Relaxed structures from a DFT study of MoB2 (R-3m)

They can include metastable forms and reference structures, such as a clean host or a free molecule. Learned potentials proposed many of the starting structures, and made any amorphous part.

A crystal (MoB2), relaxed in rev-vdW-DF2:
{"group": "R-3m", "cell": {"a": 3.01, "c": 20.969}, "sites": [["B", "6c", 0, 0, 0.1816], ["B", "6c", 0, 0, 0.3321], ["Mo", "6c", 0, 0, 0.0759]]}
